Relaxed structures from a DFT study of an O vacancy holding one H in amorphous InGaZnO4 (cooled at 3 K/ps)

They can include metastable forms and reference structures, such as a clean host or a free molecule. Learned potentials proposed many of the starting structures, and made any amorphous part.

A periodic cell (24 Ga, 1 H, 24 In, 95 O and 24 Zn atoms, charge +1), relaxed in r2SCAN:
168
Lattice="12.9457 0 0 0 12.9457 0 0 0 12.9457" pbc="T T T"
O 7.786 3.003 0.004
O 2.204 6.229 0.128
Zn 3.316 7.862 0.107
In 11.064 8.428 0.103
Zn 1.002 2.531 0.257
O 8.165 12.857 0.269
O 12.291 6.651 0.421
O 5.218 7.9 0.427
Ga 4.402 12.479 0.618
Ga 11.701 4.824 0.844
O 9.426 7.452 0.832
In 2.038 10.354 0.843
Ga 9.741 0.585 1.024
O 5.082 4.445 0.978
Zn 12.267 11.519 1.039
Zn 7.081 1.395 1.074
O 12.262 9.532 1.359
Zn 5.566 9.728 1.357
O 7.527 9.766 1.414
Ga 8.981 3.723 1.487
In 4.232 2.523 1.588
In 6.225 6.051 1.677
O 4.008 10.929 1.691
O 3.499 0.622 1.844
In 0.915 6.795 1.926
O 2.4 8.422 1.891
O 10.768 12.315 1.88
O 0.686 1.995 2.065
Ga 8.585 8.47 2.09
O 1.036 11.668 2.079
O 9.084 1.92 2.203
O 10.536 4.464 2.288
O 0.132 4.854 2.255
O 7.734 4.725 2.404
O 5.991 1.884 2.549
Zn 1.741 0.496 2.569
Ga 1.07 3.474 3.028
O 2.939 3.617 2.969
O 7.463 7.275 2.998
Ga 11.824 9.221 3.117
O 4.754 6.461 3.268
O 4.891 9.12 3.339
O 9.914 9.108 3.257
Ga 3.37 7.972 3.4
O 12.704 7.688 3.465
O 2.116 6.254 3.598
Zn 4.406 11.03 3.634
Zn 10.762 11.991 3.731
Ga 3.546 5.133 3.805
Zn 11.459 4.583 3.94
Ga 5.906 0.919 4.092
Zn 0.982 11.341 4.075
Zn 9.206 1.863 4.165
O 12.153 10.669 4.162
In 8.365 5.466 4.254
O 5.933 12.032 4.281
In 6.14 7.963 4.457
O 1.188 0.327 4.605
O 0.099 3.413 4.641
O 4.249 1.415 4.817
O 9.649 3.759 4.842
O 2.837 11.111 4.789
O 10.858 0.705 4.991
O 7.501 1.34 4.989
Ga 9.337 9.254 5.018
O 2.676 8.228 5.052
O 9.385 11.353 5.094
In 0.786 7.121 5.198
O 7.5 9.446 5.218
O 9.212 7.16 5.299
O 3.947 4.604 5.485
O 6.929 4.734 5.543
O 11.779 5.856 5.466
Zn 7.363 11.586 5.499
In 12.77 1.552 5.596
In 2.959 0.025 5.894
Ga 3.822 2.837 5.928
Zn 6.987 2.856 6.061
H 10.384 9.139 6.229
Ga 10.319 12.386 6.344
O 5.865 7.447 6.388
In 2.352 9.69 6.446
Zn 12.824 4.443 6.463
Ga 10.478 6.638 6.535
O 2.279 2.092 6.627
O 0.48 8.702 6.586
Ga 9.816 3.658 6.684
O 1.257 5.668 6.669
In 5.419 5.426 6.831
O 11.547 3.079 6.973
O 5.283 2.876 7.101
O 11.692 11.382 7.077
In 7.069 8.998 7.265
O 8.401 2.801 7.442
O 7.628 11.202 7.424
O 2.051 11.546 7.358
O 4.417 0.035 7.486
O 9.714 5.288 7.525
O 0.019 1.042 7.719
In 11.799 9.404 7.661
O 9.872 0.462 7.785
O 3.216 8.351 7.837
O 11.228 7.448 8.086
In 2.135 6.584 8.208
O 3.848 5.455 8.347
Ga 4.968 1.548 8.404
In 0.235 12.021 8.436
Zn 11.232 1.728 8.462
O 8.254 7.872 8.5
In 1.695 1.931 8.669
O 6.424 5.365 8.724
O 5.783 9.633 8.704
Zn 6.36 11.485 8.829
Zn 3.409 11.985 8.905
In 8.376 5.804 9.024
Ga 7.971 2.534 9.175
Ga 4.323 8.738 9.22
O 0.113 10.087 9.319
O 10.037 9.995 9.406
In 9.38 12.211 9.393
O 3.571 2.002 9.467
O 6.341 1.846 9.569
O 1.738 12.792 9.729
Ga 4.944 5.593 9.786
Ga 11.274 6.997 9.88
O 1.381 3.527 9.952
O 1.781 7.36 10.036
Ga 8.802 8.748 10.029
O 3.368 10.151 9.983
O 5.136 12.358 10.012
O 11.44 12.466 10.033
O 11.367 2.638 10.183
O 8.474 4.038 10.157
O 8.747 1.264 10.333
O 12.374 5.636 10.323
Zn 1.629 9.315 10.323
O 4.966 7.396 10.445
O 7.767 11.629 10.533
O 9.527 6.947 10.57
Ga 12.69 3.843 10.69
In 11.629 10.495 10.888
Zn 3.207 3.02 10.975
O 11.975 8.261 11.098
In 6.682 0.435 11.179
O 4.696 4.489 11.213
Zn 11.812 0.908 11.346
Zn 4.502 10.987 11.274
O 7.541 8.88 11.373
In 9.566 2.878 11.553
Ga 1.478 12.588 11.561
In 0.697 6.81 11.68
Ga 6.236 7.674 11.816
O 0.677 1.218 11.863
O 0.186 11.347 12.196
Zn 6.339 4.115 12.294
O 1.89 8.921 12.253
O 10.078 10.177 12.299
Zn 8.971 6.164 12.389
O 2.979 11.897 12.375
O 12.78 3.954 12.53
O 7.014 6.077 12.452
In 7.986 10.774 12.554
O 10.65 1.529 12.722
O 5.751 11.11 12.69
O 5.446 0.972 12.816
O 9.977 4.566 12.81
O 2.895 3.022 12.866
Zn 3.49 4.888 12.88

A periodic cell (24 Ga, 1 H, 24 In, 95 O and 24 Zn atoms, charge +1), relaxed in HSE06:
168
Lattice="12.9457 0 0 0 12.9457 0 0 0 12.9457" pbc="T T T"
O 7.788 3.018 0.013
O 2.197 6.232 0.114
Zn 3.308 7.86 0.111
In 11.07 8.437 0.104
Zn 1.013 2.535 0.247
O 8.182 12.838 0.307
O 12.304 6.655 0.424
O 5.212 7.911 0.421
Ga 4.405 12.484 0.603
Ga 11.708 4.828 0.839
O 9.439 7.465 0.823
In 2.066 10.357 0.848
Ga 9.748 0.587 1.04
O 5.081 4.454 0.985
Zn 12.27 11.5 1.047
Zn 7.081 1.391 1.052
Zn 5.574 9.733 1.343
O 12.247 9.522 1.372
O 7.538 9.763 1.405
Ga 8.989 3.729 1.492
In 4.218 2.537 1.601
In 6.232 6.042 1.69
O 4.019 10.942 1.687
O 3.491 0.638 1.803
In 0.919 6.794 1.931
O 2.398 8.42 1.892
O 10.799 12.346 1.899
O 0.706 2.008 2.061
Ga 8.59 8.467 2.084
O 1.053 11.654 2.075
O 9.092 1.931 2.204
O 10.552 4.46 2.278
O 0.143 4.859 2.257
O 7.752 4.737 2.419
O 5.97 1.863 2.525
Zn 1.739 0.494 2.552
Ga 1.071 3.477 3.032
O 2.94 3.631 2.977
O 7.455 7.279 2.984
Ga 11.823 9.208 3.126
O 4.758 6.46 3.269
O 4.883 9.12 3.341
O 9.917 9.089 3.259
Ga 3.367 7.973 3.399
O 12.718 7.686 3.47
O 2.127 6.266 3.6
Zn 4.406 11.031 3.637
Zn 10.774 11.986 3.746
Ga 3.549 5.141 3.818
Zn 11.462 4.592 3.937
Ga 5.901 0.926 4.085
Zn 0.987 11.349 4.071
Zn 9.186 1.884 4.163
O 12.164 10.658 4.16
In 8.354 5.46 4.275
O 5.941 12.041 4.259
In 6.143 7.972 4.435
O 1.182 0.334 4.61
O 0.098 3.398 4.641
O 4.247 1.414 4.82
O 2.843 11.125 4.804
O 9.648 3.771 4.851
O 10.858 0.687 5.021
O 7.481 1.378 4.974
O 2.659 8.254 5.038
Ga 9.341 9.242 5.015
O 9.392 11.334 5.107
In 0.795 7.137 5.201
O 7.51 9.417 5.207
O 9.215 7.137 5.292
O 3.96 4.599 5.488
O 11.782 5.862 5.469
Zn 7.355 11.546 5.471
In 12.753 1.542 5.593
O 6.927 4.743 5.561
In 2.943 0.033 5.895
Ga 3.828 2.833 5.934
Zn 6.988 2.865 6.091
H 10.411 9.094 6.209
Zn 12.839 4.448 6.441
O 5.857 7.454 6.357
In 2.355 9.696 6.446
Ga 10.312 12.365 6.363
Ga 10.481 6.642 6.534
O 2.288 2.094 6.639
O 0.495 8.704 6.595
Ga 9.831 3.666 6.688
O 1.253 5.7 6.677
In 5.418 5.449 6.826
O 11.553 3.08 6.975
O 5.277 2.864 7.108
O 11.683 11.363 7.097
In 7.059 8.982 7.256
O 8.426 2.798 7.449
O 7.576 11.152 7.383
O 2.03 11.541 7.351
O 4.384 0.036 7.478
O 9.722 5.294 7.528
O 0.022 1.033 7.712
In 11.823 9.395 7.661
O 9.868 0.43 7.811
O 3.222 8.363 7.834
O 11.222 7.46 8.09
In 2.147 6.606 8.202
O 3.858 5.488 8.344
Ga 4.953 1.534 8.398
In 0.229 12.016 8.434
Zn 11.236 1.725 8.457
O 8.252 7.867 8.487
In 1.695 1.917 8.667
O 6.426 5.391 8.713
O 5.805 9.587 8.73
Zn 6.367 11.445 8.826
Zn 3.391 11.981 8.898
In 8.378 5.801 9.013
Ga 7.973 2.529 9.174
Ga 4.324 8.735 9.225
O 0.097 10.093 9.327
O 10.016 10.007 9.435
O 6.348 1.814 9.536
O 3.563 1.984 9.469
In 9.403 12.233 9.453
O 1.72 12.784 9.729
Ga 4.954 5.604 9.782
O 1.362 3.498 9.947
Ga 11.272 6.998 9.882
O 1.749 7.362 10.024
Ga 8.79 8.743 10.015
O 3.367 10.143 9.977
O 5.137 12.342 9.986
O 8.464 4.036 10.148
O 11.442 12.469 10.055
O 11.357 2.643 10.185
O 8.735 1.275 10.348
O 12.37 5.64 10.336
Zn 1.626 9.316 10.327
O 4.965 7.395 10.456
O 7.77 11.646 10.54
O 9.521 6.939 10.551
Ga 12.681 3.845 10.688
In 11.62 10.494 10.892
Zn 3.21 3.028 10.964
In 6.658 0.424 11.147
O 11.963 8.257 11.106
O 4.696 4.496 11.201
Zn 4.494 11 11.266
Zn 11.812 0.93 11.361
O 7.549 8.876 11.373
In 9.55 2.887 11.56
Ga 1.464 12.572 11.562
In 0.691 6.818 11.679
Ga 6.237 7.683 11.824
O 0.678 1.2 11.881
O 0.173 11.342 12.191
Zn 6.335 4.133 12.307
O 1.896 8.939 12.261
O 10.09 10.192 12.317
Zn 8.973 6.173 12.389
O 2.975 11.895 12.371
O 12.773 3.949 12.527
O 7.012 6.09 12.473
In 7.995 10.781 12.561
O 10.621 1.533 12.717
O 5.753 11.104 12.681
O 5.464 0.95 12.783
O 9.973 4.569 12.81
O 2.908 3.03 12.863
Zn 3.492 4.891 12.876

A periodic cell (24 Ga, 24 In, 96 O and 24 Zn atoms), relaxed in r2SCAN:
168
Lattice="12.9457 0 0 0 12.9457 0 0 0 12.9457" pbc="T T T"
In 11.112 8.459 0.12
O 2.193 6.21 0.194
Zn 3.309 7.84 0.16
Zn 0.957 2.501 0.332
O 8.152 12.882 0.255
O 5.213 7.906 0.401
O 12.303 6.664 0.476
Ga 4.42 12.445 0.664
O 9.459 7.472 0.776
O 5.065 4.408 0.915
Ga 11.647 4.841 0.854
In 2.062 10.323 0.923
Ga 9.733 0.595 1.004
Zn 12.292 11.534 1.006
Zn 7.073 1.41 1.11
Ga 8.936 3.712 1.432
O 12.3 9.569 1.38
Zn 5.634 9.709 1.382
O 7.579 9.845 1.404
In 4.225 2.51 1.598
In 6.119 6.053 1.617
O 4.037 10.865 1.747
O 3.553 0.584 1.918
O 10.805 12.358 1.851
In 0.937 6.748 2.019
O 2.481 8.352 1.985
Ga 8.602 8.482 2.019
O 1.058 11.694 2.091
O 9.05 1.903 2.203
O 0.733 2.049 2.172
O 10.427 4.492 2.294
O 7.608 4.651 2.299
O 0.014 4.829 2.257
Zn 1.776 0.529 2.623
O 6.002 1.92 2.597
O 7.354 7.319 2.716
O 2.973 3.601 2.984
Ga 1.088 3.59 3.105
Ga 11.812 9.25 3.128
O 4.627 6.42 3.223
O 9.896 9.17 3.211
Ga 3.596 8.053 3.44
O 5.123 9.099 3.436
O 12.713 7.736 3.468
Zn 4.501 10.973 3.684
Zn 10.96 12.179 3.706
O 1.816 5.89 3.764
Zn 11.427 4.619 3.914
Ga 3.469 5.132 3.889
Ga 5.867 0.924 4.103
Zn 1.02 11.324 4.082
Zn 9.204 1.807 4.183
In 8.245 5.166 4.178
O 12.16 10.713 4.16
O 5.923 12.057 4.359
In 6.549 7.918 4.493
O 1.24 0.297 4.638
O 0.071 3.484 4.699
O 9.609 3.64 4.849
O 2.876 11.046 4.787
O 4.234 1.416 4.865
Ga 9.377 9.664 4.931
O 11.002 0.771 4.999
O 8.732 6.942 5.04
O 2.692 8.108 4.994
O 7.507 1.204 5.054
O 9.439 11.549 5.067
In 0.725 7.09 5.218
O 7.555 9.623 5.266
O 11.605 5.931 5.406
O 6.746 4.536 5.457
In 12.922 1.637 5.641
O 3.88 4.597 5.569
Zn 7.401 11.88 5.628
In 3.001 12.915 5.92
Ga 3.8 2.827 5.997
Zn 6.924 2.733 6.14
O 10.346 8.751 6.154
Ga 10.198 6.875 6.259
Ga 10.466 12.466 6.343
O 5.921 7.483 6.369
In 2.403 9.623 6.4
Zn 12.601 4.594 6.544
O 0.541 8.699 6.57
O 2.242 2.046 6.655
Ga 9.75 3.747 6.696
In 5.424 5.468 6.8
O 1.121 5.692 6.766
O 11.458 3.169 7.073
O 11.693 11.329 7.087
O 5.24 2.785 7.178
O 9.536 5.458 7.325
In 7.117 9.093 7.26
O 2.068 11.501 7.349
O 8.359 2.846 7.468
O 7.712 11.358 7.529
O 4.445 12.922 7.531
In 11.786 9.291 7.612
O 9.884 0.508 7.747
O 12.928 1.035 7.732
O 3.205 8.331 7.845
In 2.093 6.59 8.249
O 11.29 7.349 8.157
O 3.841 5.493 8.322
In 0.23 11.973 8.417
Ga 4.944 1.485 8.504
Zn 11.198 1.762 8.475
O 5.675 9.761 8.526
O 8.143 7.919 8.568
In 1.649 1.903 8.709
O 6.428 5.327 8.696
Zn 6.325 11.552 8.86
Zn 3.381 11.928 8.913
In 8.38 5.851 8.986
Ga 7.923 2.59 9.198
Ga 4.339 8.759 9.188
O 0.115 10.057 9.319
In 9.323 12.181 9.285
O 9.996 10.009 9.421
O 3.519 1.959 9.507
O 6.296 1.924 9.667
O 1.713 12.758 9.741
Ga 4.946 5.595 9.751
Ga 11.306 7.001 9.908
O 1.37 3.515 9.983
O 3.378 10.136 10.018
O 11.4 12.466 9.995
O 8.518 4.088 10.132
O 1.821 7.348 10.106
Ga 8.813 8.747 10.066
O 5.114 12.424 10.061
O 11.384 2.636 10.207
O 8.734 1.288 10.293
O 12.372 5.633 10.443
O 5.018 7.421 10.375
Zn 1.618 9.307 10.363
O 7.75 11.664 10.543
O 9.527 6.964 10.575
Ga 12.693 3.84 10.748
In 11.605 10.501 10.849
Zn 3.17 3.019 10.992
O 12 8.276 11.137
In 6.71 0.475 11.232
O 4.653 4.504 11.184
Zn 11.803 0.876 11.328
Zn 4.487 11.021 11.3
O 7.521 8.912 11.382
In 9.58 2.88 11.518
Ga 1.473 12.572 11.584
In 0.698 6.823 11.741
Ga 6.234 7.678 11.788
O 0.66 1.196 11.908
O 0.165 11.342 12.168
Zn 6.319 4.107 12.252
O 1.894 8.92 12.319
O 10.094 10.196 12.31
O 6.993 6.067 12.389
Zn 8.954 6.176 12.364
O 2.968 11.887 12.431
In 8.005 10.798 12.533
O 12.743 3.915 12.585
O 10.644 1.531 12.705
O 5.738 11.129 12.719
O 9.949 4.566 12.797
O 5.439 0.976 12.872
O 2.862 2.989 12.885
O 7.771 2.971 12.892
Zn 3.45 4.855 12.874

A periodic cell (24 Ga, 1 H, 24 In, 95 O and 24 Zn atoms, net moment 1 μB), relaxed in r2SCAN:
168
Lattice="12.9457 0 0 0 12.9457 0 0 0 12.9457" pbc="T T T"
O 2.83 2.967 0.075
O 2.353 6.297 0.078
O 8.362 12.864 0.06
Zn 3.296 8.091 0.224
O 5.607 1.163 0.252
Zn 0.959 2.321 0.335
O 5.177 7.834 0.271
In 11.256 8.214 0.355
O 12.509 6.476 0.522
O 5.19 4.306 0.743
Ga 4.778 12.388 0.681
Ga 12.036 4.686 0.822
O 9.482 7.326 0.819
Ga 9.832 0.624 0.874
In 1.177 10.178 0.948
Zn 7.197 2.074 1.231
O 7.621 9.987 1.263
In 6.283 5.945 1.354
In 4.338 2.477 1.51
Zn 5.796 9.331 1.501
Ga 9.446 3.84 1.574
O 12.296 9.444 1.588
Zn 10.877 10.715 1.718
O 4.597 10.823 1.665
Ga 8.561 8.536 1.833
O 0.674 4.426 1.932
In 1.273 6.467 1.934
O 9.116 2.031 2.022
O 7.906 4.677 1.989
O 2.261 8.488 1.974
O 10.844 12.567 1.999
O 0.734 1.569 2.226
O 4.157 0.501 2.325
O 7.013 7.655 2.284
O 1.232 11.628 2.405
O 10.974 4.481 2.451
Zn 2.263 0.297 2.578
O 6.138 2.391 2.824
O 9.784 9.348 2.988
Ga 1.198 3.167 3.127
O 3.089 3.331 3.132
O 3.005 6.206 3.136
Zn 12.106 0.473 3.188
Ga 11.045 6.159 3.385
O 12.771 6.827 3.378
O 5.637 5.566 3.489
Ga 3.161 8.035 3.541
O 4.83 8.761 3.529
Zn 4.535 10.74 3.575
Ga 5.671 0.914 3.845
Ga 3.944 4.823 3.851
Zn 9.026 1.625 4.046
In 7.486 4.57 4.003
In 6.424 7.62 4.312
Zn 1.242 11.516 4.334
O 8.286 6.531 4.497
O 2.189 0.415 4.594
O 10.816 1.215 4.592
Ga 9.155 9.873 4.588
O 5.565 12.088 4.568
O 0.237 3.014 4.703
O 9.273 3.564 4.751
O 7.401 1.012 4.869
O 3.016 10.761 4.879
Zn 11.259 3.132 5.004
O 7.427 9.475 5.041
O 9.428 11.598 5.02
O 12.589 12.454 5.014
O 2.236 7.966 5.091
O 4.72 1.593 5.297
O 11.129 6.17 5.319
In 0.31 7.136 5.336
Zn 7.5 12.127 5.582
O 3.995 4.511 5.666
In 0.753 1.291 5.804
Ga 9.471 6.851 5.834
In 3.743 12.619 5.797
O 6.915 4.163 5.934
H 9.73 8.509 5.903
Ga 10.835 12.512 5.884
Zn 6.602 2.2 6.306
O 5.966 7.377 6.322
Ga 3.851 2.825 6.389
O 0.066 8.926 6.353
In 2.095 9.589 6.422
Ga 8.961 3.879 6.596
In 5.513 5.432 6.91
O 0.653 5.795 6.898
O 2.331 2.074 6.99
O 10.917 3.655 6.962
In 6.968 9.138 7.073
O 9.035 5.658 7.181
O 1.753 11.527 7.184
O 10.145 0.596 7.324
Zn 11.711 5.416 7.308
O 11.22 11.168 7.317
O 7.678 11.414 7.374
O 8.155 2.509 7.525
O 5.189 2.642 7.679
O 4.422 12.709 7.749
O 12.888 1.107 7.772
O 3.054 8.399 7.825
In 11.661 9.182 7.885
Zn 11.13 2.075 8.128
In 2.023 6.547 8.185
O 11.309 7.114 8.23
O 3.803 5.527 8.25
O 5.545 9.881 8.321
Zn 6.108 11.751 8.417
In 12.896 11.955 8.402
O 8.093 8.162 8.504
Zn 3.005 11.754 8.683
O 6.395 5.414 8.863
In 9.402 12.382 8.885
In 1.603 1.759 8.957
Ga 4.973 1.479 9.118
In 8.329 6.065 9.105
Ga 4.264 8.876 9.114
Ga 7.78 2.687 9.278
O 0.13 10.022 9.351
O 10.445 9.262 9.669
O 1.57 12.624 9.698
Ga 4.8 5.726 9.755
O 1.392 3.6 9.912
O 8.753 4.108 9.931
Ga 8.61 9.231 9.908
O 5.73 12.87 9.937
O 3.405 1.672 9.968
O 11.433 2.639 10.028
O 1.893 7.399 10.024
O 3.434 10.313 10.011
O 11.348 12.345 10.01
O 8.641 1.185 10.101
Ga 11.181 7.192 10.08
O 6.209 2.499 10.227
O 8.417 11.082 10.195
O 4.987 7.552 10.262
Zn 1.647 9.388 10.404
O 12.352 5.712 10.458
Ga 12.679 3.911 10.624
O 9.483 6.804 10.655
Zn 4.594 11.533 11.03
Zn 3 3.152 11.067
O 4.412 4.615 11.128
In 11.66 10.461 11.058
Zn 11.88 0.874 11.17
In 9.67 2.908 11.411
O 12.096 8.236 11.379
O 7.535 8.891 11.401
In 6.964 0.748 11.543
Ga 1.631 12.541 11.599
O 0.749 1.176 11.75
In 0.812 6.853 11.674
Ga 6.226 7.673 11.68
Zn 6.235 3.938 11.813
O 6.98 5.995 12.167
O 0.409 11.254 12.15
O 1.818 8.907 12.294
O 6.032 11.623 12.293
O 12.793 3.703 12.444
Zn 8.968 6.056 12.361
In 8.091 10.833 12.391
O 3.281 12.261 12.372
O 7.747 2.813 12.458
O 10.753 1.563 12.579
O 10.253 10.221 12.702
O 10.116 4.483 12.893
Zn 3.502 4.865 12.935

A periodic cell (24 Ga, 1 H, 24 In, 95 O and 24 Zn atoms, net moment 1 μB), relaxed in HSE06:
168
Lattice="12.9457 0 0 0 12.9457 0 0 0 12.9457" pbc="T T T"
O 2.831 2.97 0.07
O 2.34 6.284 0.074
O 8.325 12.878 0.094
O 5.582 1.164 0.198
Zn 3.283 8.075 0.234
Zn 0.958 2.322 0.337
O 5.17 7.844 0.268
In 11.257 8.206 0.363
O 12.514 6.475 0.538
Ga 4.741 12.399 0.651
O 5.184 4.314 0.765
Ga 12.038 4.689 0.839
O 9.474 7.355 0.791
Ga 9.821 0.626 0.876
In 1.151 10.153 0.946
Zn 7.209 1.97 1.195
O 7.615 9.972 1.235
In 6.298 5.93 1.377
In 4.34 2.463 1.499
Zn 5.79 9.341 1.475
Ga 9.436 3.849 1.584
O 12.274 9.444 1.584
O 4.602 10.832 1.638
Zn 10.851 10.718 1.705
Ga 8.553 8.534 1.829
O 0.678 4.419 1.939
In 1.287 6.445 1.939
O 9.12 2.038 2.023
O 7.918 4.696 2.04
O 2.25 8.469 1.976
O 10.841 12.574 1.99
O 4.087 0.495 2.234
O 0.718 1.573 2.233
O 7.016 7.646 2.295
O 10.974 4.486 2.446
O 1.238 11.583 2.405
Zn 2.222 0.281 2.554
O 6.135 2.302 2.766
O 9.755 9.364 2.985
Ga 1.211 3.16 3.128
O 3.099 3.342 3.124
O 3.02 6.204 3.14
Zn 12.073 0.488 3.202
Ga 11.069 6.177 3.384
O 12.813 6.795 3.4
O 5.653 5.572 3.508
Ga 3.162 8.031 3.534
O 4.823 8.771 3.517
Zn 4.511 10.753 3.544
Ga 5.714 0.912 3.868
Ga 3.961 4.823 3.853
Zn 9.024 1.664 4.048
In 7.541 4.673 4.053
In 6.415 7.662 4.312
Zn 1.235 11.516 4.334
O 8.284 6.604 4.545
O 5.565 12.097 4.531
O 2.189 0.402 4.591
O 10.8 1.224 4.613
Ga 9.161 9.865 4.6
O 0.251 2.993 4.702
O 9.281 3.593 4.772
O 7.413 1.023 4.895
O 3.016 10.763 4.888
Zn 11.275 3.126 5.023
O 9.448 11.586 5.032
O 12.584 12.475 5.01
O 2.245 7.979 5.085
O 7.438 9.483 5.073
O 4.712 1.594 5.273
O 11.15 6.188 5.33
In 0.339 7.136 5.342
Zn 7.548 12.136 5.599
O 4.014 4.504 5.668
In 0.771 1.282 5.8
In 3.76 12.616 5.755
O 6.921 4.197 5.943
Ga 9.507 6.874 5.852
H 9.765 8.541 5.921
Ga 10.848 12.499 5.904
Zn 6.631 2.238 6.309
O 5.952 7.392 6.31
Ga 3.864 2.816 6.379
O 0.088 8.901 6.373
In 2.102 9.584 6.423
Ga 9.001 3.894 6.617
In 5.509 5.457 6.901
O 0.687 5.809 6.903
O 2.33 2.096 6.977
O 10.94 3.66 6.974
In 6.975 9.124 7.085
O 9.063 5.672 7.189
O 1.704 11.492 7.186
Zn 11.746 5.429 7.306
O 11.26 11.148 7.3
O 10.16 0.568 7.356
O 7.677 11.432 7.39
O 8.178 2.538 7.536
O 5.2 2.606 7.662
O 4.39 12.663 7.702
O 12.901 1.105 7.758
O 3.06 8.401 7.826
In 11.692 9.18 7.902
Zn 11.144 2.07 8.133
In 2.042 6.561 8.19
O 11.342 7.119 8.245
O 3.813 5.54 8.253
O 5.565 9.857 8.333
Zn 6.067 11.746 8.372
In 12.885 11.956 8.41
O 8.111 8.164 8.498
Zn 2.97 11.745 8.657
O 6.398 5.44 8.846
In 1.607 1.764 8.93
In 9.385 12.394 8.914
Ga 4.98 1.497 9.127
In 8.33 6.063 9.097
Ga 4.269 8.873 9.115
Ga 7.786 2.685 9.287
O 0.119 10.031 9.371
O 10.452 9.253 9.67
O 1.557 12.644 9.688
Ga 4.811 5.725 9.756
O 3.4 1.685 9.935
O 1.366 3.564 9.93
O 8.742 4.108 9.943
Ga 8.62 9.224 9.912
O 5.719 12.876 9.9
O 11.413 2.647 10.04
O 1.864 7.398 10.021
O 3.43 10.309 9.991
O 11.339 12.338 10.011
O 8.613 1.171 10.102
Ga 11.184 7.183 10.088
O 6.211 2.501 10.221
O 8.442 11.073 10.211
O 4.984 7.547 10.267
Zn 1.644 9.389 10.414
O 12.354 5.705 10.489
Ga 12.666 3.903 10.647
O 9.481 6.79 10.636
Zn 4.591 11.54 11.005
Zn 2.996 3.139 11.065
O 4.416 4.611 11.122
In 11.647 10.457 11.058
Zn 11.867 0.878 11.17
In 9.653 2.923 11.428
O 12.08 8.226 11.394
O 7.526 8.888 11.387
In 6.943 0.732 11.523
Ga 1.613 12.527 11.587
In 0.806 6.864 11.683
Ga 6.222 7.674 11.69
O 0.725 1.143 11.786
Zn 6.228 3.93 11.84
O 0.413 11.222 12.136
O 6.972 6.004 12.195
O 1.805 8.894 12.304
O 6.034 11.637 12.263
O 3.273 12.253 12.328
Zn 8.963 6.066 12.353
In 8.082 10.841 12.386
O 7.742 2.809 12.458
O 12.755 3.682 12.464
O 10.709 1.548 12.557
O 10.246 10.237 12.694
O 10.091 4.484 12.901
Zn 3.505 4.86 12.931
